Relaxed structures from a DFT study of C on B's site in free-standing monolayer h-BN

They can include metastable forms and reference structures, such as a clean host or a free molecule. Learned potentials proposed many of the starting structures, and made any amorphous part.

A slab (B80CN81, charge +2, net moment 1 μB), relaxed in r2SCAN+rVV10:
162
Lattice="22.4948 0 0 -11.2474 19.4811 0 0 0 16" pbc="T T F"
C 0 0 8.002
B 2.495 0.02 7.998
B 4.991 0.004 7.995
B 7.494 0.001 7.994
B 9.996 0 7.994
B 12.499 0 7.997
B 15.001 0.001 8.001
B 17.504 0.004 8.007
B 20 0.02 8.008
N 0 1.367 8.002
N 2.498 1.442 7.997
N 4.995 1.443 7.996
N 7.496 1.443 7.994
N 9.997 1.443 7.995
N 12.498 1.443 7.997
N 14.999 1.443 8.001
N 17.5 1.443 8.006
N 19.997 1.442 8.008
B 1.265 2.15 7.999
B 3.761 2.171 7.997
B 6.252 2.166 7.995
B 8.748 2.165 7.994
B 11.248 2.164 7.996
B 13.747 2.165 7.999
B 16.243 2.166 8.003
B 18.734 2.171 8.006
B 21.23 2.151 8.004
N -1.241 3.58 8.002
N 1.242 3.58 7.999
N 3.747 3.604 7.996
N 6.247 3.607 7.995
N 8.747 3.607 7.994
N 11.248 3.607 7.995
N 13.748 3.607 7.998
N 16.248 3.607 8.001
N 18.748 3.604 8.003
B 0 4.32 7.999
B 2.499 4.32 7.997
B 5.002 4.331 7.995
B 7.5 4.33 7.994
B 9.998 4.329 7.994
B 12.497 4.329 7.996
B 14.996 4.33 7.998
B 17.493 4.331 8.001
B 19.996 4.32 8.001
N -2.495 5.759 7.998
N 0 5.756 7.997
N 2.496 5.759 7.996
N 4.998 5.77 7.995
N 7.498 5.772 7.994
N 9.998 5.772 7.994
N 12.498 5.772 7.995
N 14.997 5.772 7.997
N 17.497 5.77 7.998
B -3.748 6.489 7.997
B -1.249 6.486 7.996
B 1.249 6.486 7.996
B 3.748 6.489 7.995
B 6.249 6.494 7.994
B 8.748 6.494 7.994
B 11.248 6.494 7.994
B 13.747 6.494 7.995
B 16.246 6.494 7.996
N -3.747 7.931 7.995
N -1.249 7.928 7.994
N 1.249 7.928 7.994
N 3.748 7.931 7.994
N 6.248 7.936 7.994
N 8.748 7.937 7.994
N 11.248 7.937 7.994
N 13.747 7.937 7.994
N 16.247 7.936 7.994
B -4.998 8.657 7.994
B -2.498 8.654 7.994
B 0 8.653 7.994
B 2.499 8.654 7.994
B 4.998 8.657 7.994
B 7.498 8.658 7.994
B 9.998 8.658 7.994
B 12.497 8.658 7.994
B 14.997 8.658 7.994
N -4.999 10.101 7.993
N -2.499 10.098 7.993
N 0 10.097 7.993
N 2.5 10.098 7.994
N 4.999 10.101 7.994
N 7.499 10.102 7.995
N 9.998 10.102 7.994
N 12.497 10.102 7.993
N 14.997 10.102 7.993
B -6.249 10.824 7.992
B -3.749 10.822 7.992
B -1.25 10.821 7.993
B 1.25 10.821 7.994
B 3.75 10.822 7.994
B 6.249 10.824 7.995
B 8.748 10.822 7.995
B 11.248 10.821 7.994
B 13.747 10.822 7.993
N -6.252 12.27 7.992
N -3.751 12.267 7.992
N -1.25 12.265 7.992
N 1.251 12.265 7.994
N 3.752 12.267 7.995
N 6.252 12.27 7.996
N 8.749 12.268 7.997
N 11.248 12.267 7.995
N 13.746 12.268 7.993
B -7.501 12.991 7.992
B -5.001 12.99 7.991
B -2.501 12.988 7.992
B 0 12.987 7.993
B 2.501 12.988 7.995
B 5.002 12.99 7.996
B 7.502 12.991 7.998
B 9.998 12.984 7.997
B 12.497 12.984 7.995
N -7.507 14.44 7.993
N -5.005 14.435 7.991
N -2.503 14.432 7.992
N 0 14.431 7.993
N 2.503 14.432 7.995
N 5.006 14.435 7.998
N 7.508 14.44 8.001
N 10 14.433 8
N 12.495 14.433 7.997
B 11.248 15.138 8
B -6.254 15.156 7.993
B -3.753 15.154 7.992
B -1.251 15.153 7.993
B 1.251 15.153 7.995
B 3.753 15.154 7.997
B 6.254 15.156 8.001
B 8.755 15.157 8.002
B 13.74 15.157 7.996
N -8.768 16.616 7.997
N -6.262 16.603 7.994
N -3.757 16.598 7.992
N -1.252 16.596 7.993
N 1.252 16.596 7.995
N 3.757 16.598 7.999
N 6.262 16.603 8.004
N 8.768 16.616 8.006
N 11.248 16.596 8.002
B -7.506 17.321 7.996
B -5.005 17.319 7.993
B -2.503 17.318 7.993
B 0 17.317 7.995
B 2.503 17.318 7.997
B 5.005 17.319 8.002
B 7.506 17.321 8.006
B 10.017 17.31 8.004
B 12.478 17.31 8
N -10.063 18.797 8
N -7.526 18.766 7.997
N -5.012 18.763 7.994
N -2.505 18.761 7.993
N 0 18.76 7.995
N 2.505 18.761 7.998
N 5.012 18.763 8.004
N 7.527 18.766 8.009
N 10.063 18.797 8.005

A slab (B80CN81, charge +1), relaxed in r2SCAN+rVV10:
162
Lattice="22.4948 0 0 -11.2474 19.4811 0 0 0 16" pbc="T T F"
C 0 0 8.023
B 2.496 0.02 8.012
B 4.993 0.004 7.997
B 7.496 0.002 7.988
B 9.997 0.001 7.989
B 12.498 0.001 8.001
B 14.999 0.002 8.018
B 17.502 0.004 8.03
B 19.999 0.02 8.031
N 0 1.368 8.022
N 2.498 1.442 8.011
N 4.995 1.443 7.997
N 7.496 1.443 7.989
N 9.997 1.443 7.99
N 12.498 1.443 8.002
N 14.999 1.443 8.018
N 17.5 1.443 8.029
N 19.997 1.442 8.03
B 1.265 2.151 8.015
B 3.763 2.172 8.002
B 6.254 2.167 7.992
B 8.75 2.166 7.988
B 11.248 2.165 7.995
B 13.745 2.166 8.009
B 16.241 2.167 8.022
B 18.732 2.172 8.028
B 21.23 2.151 8.024
N -1.241 3.58 8.018
N 1.242 3.58 8.009
N 3.748 3.604 7.998
N 6.247 3.607 7.989
N 8.748 3.607 7.987
N 11.248 3.607 7.994
N 13.748 3.607 8.006
N 16.248 3.607 8.017
N 18.747 3.604 8.022
B 0 4.322 8.009
B 2.5 4.322 8
B 5.004 4.332 7.991
B 7.501 4.331 7.987
B 9.999 4.33 7.989
B 12.496 4.33 7.998
B 14.994 4.331 8.008
B 17.491 4.332 8.015
B 19.995 4.322 8.015
N -2.496 5.759 8.004
N 0 5.756 7.999
N 2.496 5.759 7.993
N 4.998 5.77 7.987
N 7.498 5.772 7.985
N 9.998 5.772 7.987
N 12.497 5.772 7.993
N 14.997 5.772 8
N 17.497 5.77 8.005
B -3.749 6.49 7.999
B -1.25 6.488 7.996
B 1.25 6.488 7.992
B 3.749 6.49 7.987
B 6.251 6.494 7.985
B 8.749 6.494 7.986
B 11.248 6.493 7.989
B 13.746 6.494 7.994
B 16.244 6.494 7.998
N -3.748 7.931 7.987
N -1.249 7.928 7.985
N 1.249 7.928 7.983
N 3.748 7.931 7.983
N 6.248 7.936 7.984
N 8.748 7.937 7.986
N 11.248 7.937 7.988
N 13.747 7.937 7.989
N 16.247 7.936 7.989
B -4.999 8.657 7.984
B -2.499 8.656 7.981
B 0 8.655 7.98
B 2.5 8.656 7.981
B 4.999 8.657 7.984
B 7.499 8.658 7.986
B 9.998 8.657 7.988
B 12.497 8.657 7.988
B 14.996 8.658 7.987
N -5 10.101 7.977
N -2.5 10.098 7.973
N 0 10.097 7.973
N 2.5 10.098 7.978
N 5 10.101 7.985
N 7.499 10.102 7.99
N 9.998 10.102 7.992
N 12.497 10.102 7.989
N 14.996 10.102 7.983
B -6.25 10.823 7.979
B -3.75 10.822 7.972
B -1.25 10.821 7.971
B 1.25 10.821 7.975
B 3.75 10.822 7.983
B 6.25 10.823 7.991
B 8.748 10.82 7.995
B 11.248 10.819 7.993
B 13.747 10.82 7.987
N -6.253 12.269 7.978
N -3.752 12.267 7.969
N -1.251 12.265 7.968
N 1.251 12.265 7.975
N 3.752 12.267 7.987
N 6.253 12.269 7.998
N 8.75 12.268 8.003
N 11.248 12.267 8
N 13.745 12.268 7.99
B -7.501 12.989 7.986
B -5.001 12.988 7.974
B -2.501 12.988 7.969
B 0 12.987 7.972
B 2.501 12.988 7.984
B 5.001 12.988 7.997
B 7.501 12.989 8.006
B 9.998 12.981 8.006
B 12.497 12.981 7.999
N -7.508 14.44 7.991
N -5.006 14.435 7.977
N -2.503 14.432 7.971
N 0 14.431 7.976
N 2.503 14.432 7.989
N 5.006 14.435 8.005
N 7.508 14.44 8.015
N 10 14.433 8.015
N 12.495 14.433 8.006
B 11.248 15.136 8.015
B -6.253 15.154 7.986
B -3.752 15.153 7.975
B -1.251 15.153 7.975
B 1.251 15.153 7.985
B 3.752 15.153 8.001
B 6.253 15.154 8.015
B 8.754 15.155 8.02
B 13.741 15.155 8.002
N -8.768 16.616 8.007
N -6.262 16.603 7.991
N -3.757 16.599 7.979
N -1.252 16.597 7.98
N 1.252 16.597 7.992
N 3.757 16.599 8.009
N 6.263 16.603 8.023
N 8.768 16.616 8.027
N 11.248 16.596 8.021
B -7.505 17.32 8.001
B -5.003 17.319 7.986
B -2.501 17.318 7.981
B 0 17.317 7.988
B 2.502 17.318 8.003
B 5.003 17.319 8.02
B 7.505 17.32 8.028
B 10.017 17.309 8.026
B 12.478 17.309 8.016
N -10.063 18.797 8.019
N -7.526 18.766 8.004
N -5.012 18.763 7.99
N -2.505 18.761 7.985
N 0 18.761 7.992
N 2.505 18.761 8.008
N 5.012 18.763 8.025
N 7.527 18.766 8.032
N 10.063 18.797 8.028

A slab (B80CN81, net moment 1 μB), relaxed in r2SCAN+rVV10:
162
Lattice="22.4948 0 0 -11.2474 19.4811 0 0 0 16" pbc="T T F"
N 1.249 7.933 7.839
N 3.748 7.933 7.835
N 6.248 7.936 7.84
B 0 8.655 7.844
B 2.499 8.656 7.833
B 4.998 8.657 7.831
B 7.498 8.658 7.839
N 0 10.099 7.844
N 2.5 10.1 7.831
N 4.999 10.101 7.825
N 7.499 10.102 7.83
N 9.998 10.103 7.844
B 1.25 10.822 7.842
B 3.749 10.823 7.832
B 6.249 10.824 7.829
B 8.748 10.825 7.838
N 3.75 12.266 7.843
N 6.251 12.269 7.837
N 8.749 12.269 7.845
B 5 12.989 7.849
B 7.501 12.992 7.848
B 4.988 0 7.945
B 17.508 0 7.947
N 4.995 1.442 7.948
B 1.244 2.146 7.947
B 3.746 2.163 7.947
B 6.245 2.163 7.941
B 8.746 2.164 7.95
N -1.242 3.591 7.909
N 1.242 3.591 7.901
N 3.746 3.604 7.915
N 6.246 3.606 7.921
N 8.747 3.607 7.931
N 11.247 3.607 7.943
N 13.748 3.607 7.947
N 16.249 3.606 7.945
N 18.749 3.604 7.936
B -2.493 4.319 7.909
B 0 4.321 7.891
B 2.493 4.319 7.892
B 4.996 4.327 7.901
B 7.497 4.328 7.912
B 9.997 4.329 7.925
B 12.498 4.329 7.934
B 14.998 4.328 7.936
B 17.499 4.327 7.929
N -2.496 5.764 7.885
N 0 5.765 7.867
N 2.496 5.764 7.863
N 4.997 5.77 7.87
N 7.497 5.771 7.883
N 9.997 5.772 7.898
N 12.498 5.772 7.91
N 14.998 5.771 7.914
N 17.498 5.77 7.905
B -3.746 6.489 7.887
B -1.248 6.489 7.867
B 1.248 6.488 7.854
B 3.746 6.489 7.855
B 6.247 6.492 7.863
B 8.747 6.493 7.877
B 11.248 6.494 7.892
B 13.748 6.493 7.901
B 16.248 6.492 7.9
N -3.748 7.933 7.871
N -1.249 7.933 7.854
N 8.748 7.937 7.853
N 11.248 7.937 7.869
N 13.747 7.937 7.881
N 16.247 7.936 7.882
B -4.998 8.657 7.873
B -2.499 8.656 7.86
B 9.998 8.659 7.854
B 12.497 8.659 7.869
B 14.997 8.658 7.876
N -4.999 10.101 7.867
N -2.499 10.1 7.858
N 12.497 10.103 7.859
N 14.997 10.102 7.867
B -6.249 10.824 7.869
B -3.749 10.823 7.865
B -1.25 10.822 7.855
B 11.248 10.825 7.853
B 13.747 10.825 7.864
N -6.25 12.269 7.875
N -3.75 12.266 7.874
N -1.25 12.266 7.867
N 1.25 12.266 7.856
N 11.248 12.269 7.861
N 13.746 12.269 7.87
B -7.501 12.992 7.879
B -5 12.989 7.882
B -2.5 12.988 7.88
B 0 12.987 7.872
B 2.5 12.988 7.86
B 9.998 12.991 7.862
B 12.497 12.991 7.875
N -7.503 14.437 7.893
N -5.002 14.433 7.898
N -2.501 14.431 7.901
N 0 14.431 7.896
N 2.501 14.431 7.885
N 5.002 14.433 7.871
N 7.503 14.438 7.867
N 9.999 14.435 7.885
N 12.496 14.435 7.896
B -8.753 15.162 7.902
B -6.252 15.155 7.904
B -3.751 15.153 7.911
B -1.25 15.152 7.912
B 1.251 15.152 7.905
B 3.751 15.153 7.891
B 6.252 15.155 7.879
B 8.754 15.162 7.885
B 11.247 15.156 7.912
N -8.758 16.61 7.918
N -6.254 16.598 7.921
N -3.752 16.596 7.932
N -1.251 16.595 7.937
N 1.251 16.595 7.932
N 3.753 16.596 7.918
N 6.254 16.598 7.903
N 8.758 16.61 7.906
B -7.505 17.32 7.926
B -5.003 17.318 7.934
B -2.502 17.317 7.944
B 0 17.316 7.945
B 2.502 17.317 7.937
B 5.004 17.318 7.922
B 7.505 17.32 7.914
B 10.011 17.331 7.943
B 12.485 17.331 7.949
N -7.516 18.761 7.939
N -5.007 18.76 7.946
N 5.007 18.76 7.943
N 7.516 18.761 7.935
B 2.481 0.004 7.963
B 7.493 0 7.954
B 9.996 -0.001 7.963
B 12.499 -0.001 7.964
B 15.002 -0.001 7.955
B 20.014 0.004 7.963
N 0 1.403 7.98
N 2.497 1.442 7.974
N 7.496 1.442 7.952
N 9.997 1.443 7.962
N 12.498 1.443 7.966
N 14.999 1.442 7.961
N 17.5 1.442 7.96
N 19.998 1.442 7.982
B 21.251 2.146 7.952
B 11.248 2.164 7.959
B 13.749 2.164 7.96
B 16.25 2.163 7.956
B 18.749 2.162 7.961
N 11.247 16.597 7.953
N -10.032 18.779 7.987
N -2.503 18.76 7.958
N 0 18.759 7.963
N 2.503 18.76 7.956
N 10.032 18.779 7.984
C 0 0 8.175

A slab (B80CN81, charge +1), relaxed in HSE06:
162
Lattice="22.4557 0 0 -11.2278 19.4472 0 0 0 16" pbc="T T F"
N 2.491 5.749 7.938
N 4.989 5.759 7.95
B 1.247 6.477 7.933
B 3.743 6.479 7.935
N -1.247 7.914 7.928
N 1.247 7.914 7.913
N 3.741 7.917 7.922
N 6.238 7.922 7.949
B -2.495 8.64 7.932
B 0 8.639 7.911
B 2.495 8.64 7.912
B 4.991 8.642 7.933
N -4.991 10.083 7.939
N -2.496 10.08 7.91
N 0 10.079 7.898
N 2.496 10.08 7.908
N 4.991 10.083 7.934
B -6.239 10.804 7.946
B -3.744 10.803 7.917
B -1.248 10.803 7.9
B 1.248 10.803 7.904
B 3.744 10.804 7.926
N -6.242 12.248 7.934
N -3.746 12.246 7.909
N -1.248 12.244 7.901
N 1.249 12.244 7.914
N 3.746 12.246 7.941
B -7.488 12.966 7.948
B -4.993 12.966 7.921
B -2.496 12.965 7.907
B 0 12.965 7.915
B 2.496 12.965 7.939
N -7.495 14.415 7.949
N -4.997 14.41 7.926
N -2.499 14.408 7.92
N 0 14.407 7.937
B -6.242 15.128 7.942
B -3.746 15.127 7.93
B -1.248 15.127 7.94
N -3.75 16.57 7.949
C 0 0 8.015
B 2.49 0.02 7.987
B 4.984 0.004 7.977
B 7.482 0.002 7.989
B 9.979 0.001 8.021
N 0 1.363 8.01
N 2.493 1.439 7.984
N 4.986 1.441 7.979
N 7.482 1.441 7.998
N 9.979 1.441 8.036
B 1.262 2.147 7.988
B 21.193 2.147 8.026
B 3.756 2.168 7.975
B 6.243 2.163 7.985
B 8.734 2.162 8.017
N -1.239 3.573 8.008
N 1.239 3.573 7.973
N 3.741 3.598 7.964
N 6.236 3.6 7.98
N 8.732 3.601 8.016
B 0 4.313 7.977
B 2.495 4.314 7.957
B 4.995 4.324 7.963
B 7.488 4.323 7.992
B 9.981 4.322 8.032
B 19.96 4.314 8.019
N -2.491 5.749 7.99
N 0 5.745 7.953
N 7.485 5.762 7.981
N 9.98 5.762 8.02
N 12.476 5.762 8.049
N 17.467 5.76 8.032
B -3.743 6.479 7.995
B -1.248 6.477 7.956
B 6.24 6.483 7.959
B 8.734 6.483 7.995
B 11.228 6.482 8.027
B 13.722 6.483 8.041
B 16.216 6.483 8.029
N -3.741 7.917 7.962
N 8.733 7.923 7.983
N 11.228 7.923 8.009
N 13.723 7.923 8.014
N 16.218 7.922 7.996
B -4.99 8.642 7.965
B 7.486 8.643 7.964
B 9.981 8.642 7.992
B 12.475 8.642 8.003
B 14.97 8.643 7.993
N 7.486 10.084 7.963
N 9.981 10.084 7.984
N 12.475 10.084 7.986
N 14.97 10.084 7.969
B 6.239 10.804 7.954
B 8.733 10.802 7.977
B 11.228 10.801 7.984
B 13.723 10.802 7.973
N 6.242 12.248 7.969
N 8.734 12.247 7.985
N 11.228 12.246 7.983
N 13.721 12.247 7.963
B 4.993 12.966 7.968
B 7.488 12.967 7.987
B 9.98 12.959 7.99
B 12.475 12.959 7.975
N 2.499 14.408 7.967
N 4.997 14.41 7.996
N 7.495 14.415 8.008
N 9.983 14.409 8.001
N 12.473 14.409 7.979
B 1.249 15.127 7.968
B 3.746 15.127 7.999
B 6.242 15.128 8.017
B 8.739 15.129 8.015
B 11.228 15.11 7.996
B 13.716 15.129 7.968
N -8.753 16.588 7.976
N -6.252 16.574 7.953
N -1.25 16.568 7.969
N 1.25 16.568 8.003
N 3.751 16.57 8.034
N 6.252 16.574 8.046
N 8.753 16.588 8.033
N 11.228 16.568 8.006
B -7.492 17.29 7.969
B -4.995 17.289 7.958
B -2.497 17.288 7.97
B 0 17.287 8.001
B 2.497 17.288 8.036
B 10 17.281 8.025
B 12.456 17.281 7.994
N -7.514 18.734 7.978
N -5.003 18.73 7.974
N -2.5 18.729 7.994
N 0 18.728 8.031
N -10.048 18.766 8
N 10.048 18.766 8.033
B 12.476 0.001 8.061
B 14.973 0.001 8.087
B 17.472 0.004 8.086
B 19.966 0.02 8.056
N 12.476 1.441 8.077
N 14.973 1.441 8.102
N 17.47 1.441 8.095
N 19.963 1.44 8.058
B 11.228 2.161 8.059
B 13.721 2.162 8.092
B 16.213 2.164 8.098
B 18.7 2.168 8.073
N 11.228 3.601 8.058
N 13.724 3.601 8.087
N 16.22 3.601 8.088
N 18.715 3.598 8.057
B 12.474 4.322 8.067
B 14.968 4.323 8.079
B 17.461 4.325 8.061
N 14.971 5.762 8.055
B 4.995 17.289 8.057
B 7.492 17.29 8.052
N 2.5 18.728 8.067
N 5.004 18.73 8.084
N 7.514 18.734 8.071

A slab (B80CN81, net moment 1 μB), relaxed in HSE06:
162
Lattice="22.4557 0 0 -11.2278 19.4472 0 0 0 16" pbc="T T F"
N -1.247 7.919 7.85
N 1.247 7.919 7.842
N 3.741 7.919 7.841
N 6.237 7.922 7.844
B 0 8.64 7.843
B 2.494 8.641 7.838
B 4.989 8.642 7.838
B 7.485 8.644 7.844
N -2.495 10.082 7.848
N 0 10.082 7.84
N 2.495 10.082 7.834
N 4.99 10.084 7.833
N 7.486 10.085 7.838
N 9.98 10.085 7.849
B -1.248 10.803 7.846
B 1.248 10.803 7.839
B 3.743 10.804 7.835
B 6.238 10.806 7.837
B 8.733 10.806 7.846
N 1.248 12.244 7.846
N 3.744 12.245 7.841
N 6.24 12.248 7.842
B 4.992 12.967 7.847
B 4.978 -0.001 7.921
B 7.48 -0.001 7.916
B 9.979 -0.001 7.915
B 12.477 -0.001 7.915
B 14.976 -0.001 7.917
B 17.477 -0.001 7.921
N 4.986 1.439 7.927
N 7.482 1.44 7.917
N 9.979 1.44 7.917
N 12.476 1.44 7.918
N 14.973 1.44 7.922
N 17.47 1.439 7.932
B 1.241 2.142 7.944
B 21.215 2.142 7.947
B 3.739 2.159 7.935
B 6.234 2.159 7.916
B 8.731 2.16 7.913
B 11.228 2.16 7.914
B 13.725 2.16 7.917
B 16.221 2.159 7.924
B 18.717 2.158 7.941
N -1.24 3.585 7.905
N 1.24 3.585 7.901
N 3.739 3.598 7.907
N 6.235 3.6 7.903
N 8.732 3.601 7.903
N 11.228 3.601 7.906
N 13.724 3.601 7.911
N 16.22 3.6 7.917
N 18.717 3.598 7.919
B -2.489 4.311 7.9
B 0 4.314 7.89
B 2.489 4.311 7.89
B 4.987 4.319 7.892
B 7.483 4.321 7.893
B 9.98 4.321 7.897
B 12.476 4.321 7.902
B 14.972 4.321 7.907
B 17.469 4.319 7.908
N -2.491 5.754 7.877
N 0 5.755 7.866
N 2.491 5.754 7.864
N 4.988 5.76 7.868
N 7.484 5.761 7.873
N 9.98 5.762 7.881
N 12.476 5.762 7.888
N 14.972 5.761 7.892
N 17.468 5.76 7.889
B -3.739 6.478 7.876
B -1.246 6.477 7.863
B 1.246 6.477 7.856
B 3.739 6.478 7.857
B 6.236 6.481 7.861
B 8.732 6.482 7.868
B 11.228 6.482 7.877
B 13.724 6.482 7.882
B 16.22 6.481 7.883
N -3.741 7.919 7.862
N 8.732 7.923 7.852
N 11.228 7.923 7.862
N 13.723 7.923 7.869
N 16.219 7.922 7.869
B -4.989 8.642 7.862
B -2.494 8.641 7.852
B 9.98 8.644 7.853
B 12.476 8.644 7.862
B 14.971 8.644 7.865
N -4.99 10.083 7.856
N 12.475 10.085 7.857
N 14.97 10.085 7.859
B -6.238 10.806 7.859
B -3.743 10.804 7.854
B 11.228 10.806 7.856
B 13.723 10.806 7.86
N -6.24 12.247 7.863
N -3.744 12.245 7.859
N -1.248 12.244 7.853
N 8.734 12.248 7.853
N 11.228 12.248 7.867
N 13.722 12.248 7.866
B -7.488 12.97 7.871
B -4.992 12.967 7.867
B -2.496 12.965 7.862
B 0 12.965 7.856
B 2.496 12.965 7.85
B 7.488 12.97 7.853
B 9.981 12.969 7.87
B 12.475 12.969 7.877
N -7.49 14.412 7.883
N -4.993 14.407 7.878
N -2.496 14.406 7.875
N 0 14.406 7.871
N 2.497 14.406 7.865
N 4.993 14.408 7.861
N 7.491 14.413 7.866
N 9.982 14.41 7.891
N 12.474 14.41 7.897
B -8.738 15.136 7.896
B -6.241 15.129 7.887
B -3.745 15.127 7.884
B -1.248 15.126 7.881
B 1.248 15.126 7.877
B 3.745 15.127 7.872
B 6.241 15.129 7.871
B 8.739 15.136 7.886
B 11.228 15.13 7.915
N -8.743 16.581 7.909
N -6.243 16.569 7.899
N -3.746 16.567 7.898
N -1.249 16.567 7.897
N 1.249 16.567 7.894
N 3.746 16.567 7.89
N 6.244 16.569 7.888
N 8.743 16.581 7.901
B -7.492 17.29 7.909
B -4.995 17.287 7.904
B -2.497 17.287 7.904
B 0 17.286 7.902
B 2.497 17.287 7.9
B 4.995 17.288 7.897
B 7.492 17.29 7.902
B 9.993 17.302 7.94
B 12.463 17.302 7.943
N -7.503 18.728 7.921
N -4.999 18.728 7.915
N -2.499 18.727 7.914
N 0 18.727 7.913
N 2.499 18.727 7.913
N 4.999 18.728 7.913
N 7.503 18.728 7.918
B 2.475 0.003 7.952
B 19.98 0.003 7.951
N 0 1.399 7.979
N 2.493 1.439 7.965
N 19.963 1.439 7.967
N 11.228 16.569 7.952
N -10.017 18.748 7.98
N 10.017 18.748 7.979
C 0 0 8.167

A slab (B80CN81, charge -1), relaxed in r2SCAN+rVV10:
162
Lattice="22.4948 0 0 -11.2474 19.4811 0 0 0 16" pbc="T T F"
N -1.249 7.934 7.645
N 1.249 7.934 7.646
B -2.497 8.655 7.645
B 0 8.654 7.637
B 2.497 8.655 7.646
N -2.499 10.1 7.632
N 0 10.1 7.624
N 2.499 10.1 7.633
B -3.749 10.823 7.638
B -1.249 10.821 7.624
B 1.25 10.821 7.624
B 3.749 10.823 7.639
N -3.749 12.266 7.633
N -1.25 12.266 7.62
N 1.25 12.266 7.62
N 3.75 12.266 7.633
B -5.001 12.991 7.646
B -2.5 12.988 7.626
B 0 12.987 7.62
B 2.5 12.988 7.626
B 5.001 12.991 7.646
N -5 14.432 7.648
N -2.5 14.431 7.629
N 0 14.43 7.623
N 2.5 14.431 7.629
N 5 14.432 7.648
B -3.752 15.154 7.643
B -1.251 15.152 7.631
B 1.251 15.152 7.63
B 3.753 15.154 7.642
N -1.25 16.595 7.642
N 1.251 16.595 7.642
B 0 17.316 7.649
B 9.995 -0.002 7.676
B 12.5 -0.002 7.675
N 7.495 1.441 7.71
N 9.997 1.442 7.69
N 12.499 1.442 7.689
N 15 1.441 7.707
B 6.237 2.159 7.735
B 8.743 2.161 7.703
B 11.248 2.162 7.694
B 13.752 2.161 7.701
B 16.258 2.159 7.732
N -1.241 3.591 7.734
N 1.241 3.591 7.735
N 6.245 3.605 7.733
N 8.746 3.606 7.709
N 11.248 3.606 7.701
N 13.749 3.606 7.707
N 16.25 3.605 7.73
B -2.485 4.311 7.726
B 0 4.314 7.715
B 2.486 4.311 7.728
B 4.988 4.322 7.731
B 7.492 4.325 7.716
B 9.996 4.327 7.704
B 12.499 4.327 7.703
B 15.003 4.325 7.714
B 17.507 4.322 7.729
N -2.494 5.764 7.687
N 0 5.767 7.676
N 2.495 5.764 7.689
N 4.996 5.77 7.702
N 7.496 5.771 7.705
N 9.997 5.772 7.703
N 12.498 5.772 7.702
N 14.999 5.771 7.703
N 17.5 5.77 7.7
B -3.742 6.486 7.683
B -1.246 6.485 7.668
B 1.247 6.485 7.668
B 3.742 6.486 7.684
B 6.243 6.49 7.695
B 8.745 6.493 7.7
B 11.248 6.494 7.7
B 13.75 6.493 7.698
B 16.252 6.49 7.693
N -3.747 7.934 7.66
N 3.747 7.934 7.662
N 6.247 7.936 7.679
N 8.747 7.937 7.692
N 11.248 7.938 7.697
N 13.748 7.937 7.691
N 16.248 7.936 7.677
B -4.996 8.656 7.663
B 4.996 8.656 7.664
B 7.496 8.659 7.682
B 9.997 8.661 7.695
B 12.498 8.661 7.694
B 14.999 8.659 7.681
N -4.998 10.101 7.651
N 4.999 10.101 7.652
N 7.498 10.103 7.676
N 9.998 10.104 7.696
N 12.498 10.104 7.695
N 14.997 10.103 7.675
B -6.249 10.826 7.661
B 6.249 10.826 7.662
B 8.748 10.829 7.688
B 11.248 10.83 7.703
B 13.747 10.829 7.688
N -6.25 12.269 7.659
N 6.25 12.269 7.66
N 8.748 12.27 7.694
N 11.248 12.27 7.719
N 13.747 12.27 7.694
B -7.501 12.997 7.679
B 7.502 12.997 7.68
B 9.999 13 7.72
B 12.496 13 7.72
N -7.502 14.438 7.686
N 7.502 14.438 7.685
N 9.998 14.436 7.749
N 12.497 14.436 7.749
B -8.756 15.173 7.723
B -6.254 15.159 7.67
B 6.254 15.159 7.669
B 8.756 15.173 7.723
N -8.757 16.611 7.733
N -6.252 16.597 7.681
N -3.751 16.595 7.654
N 3.751 16.595 7.652
N 6.253 16.597 7.679
N 8.758 16.611 7.732
B -7.511 17.324 7.717
B -5.007 17.318 7.675
B -2.503 17.316 7.656
B 2.504 17.316 7.655
B 5.007 17.318 7.673
B 7.511 17.324 7.716
N -7.517 18.76 7.738
N -5.007 18.759 7.696
N -2.503 18.759 7.673
N 0 18.759 7.665
N 2.503 18.759 7.671
N 5.008 18.759 7.694
N 7.517 18.76 7.736
B -6.27 19.478 7.733
B -3.759 19.479 7.694
B 3.76 19.479 7.691
B 6.271 19.478 7.73
N 4.994 1.44 7.762
N 17.501 1.44 7.759
B -1.225 2.131 7.821
B 1.225 2.131 7.821
B 3.732 2.154 7.806
B 18.764 2.154 7.804
N 3.744 3.604 7.758
N 18.751 3.604 7.756
B 11.248 15.172 7.796
B -10.014 17.354 7.819
B 10.014 17.354 7.818
B -8.789 19.476 7.823
B 8.789 19.476 7.821
N 0 1.4 7.909
N 2.497 1.442 7.874
N 19.998 1.442 7.872
N 11.248 16.597 7.867
N -10.035 18.781 7.91
N 10.035 18.781 7.909
C 0 0 8.38
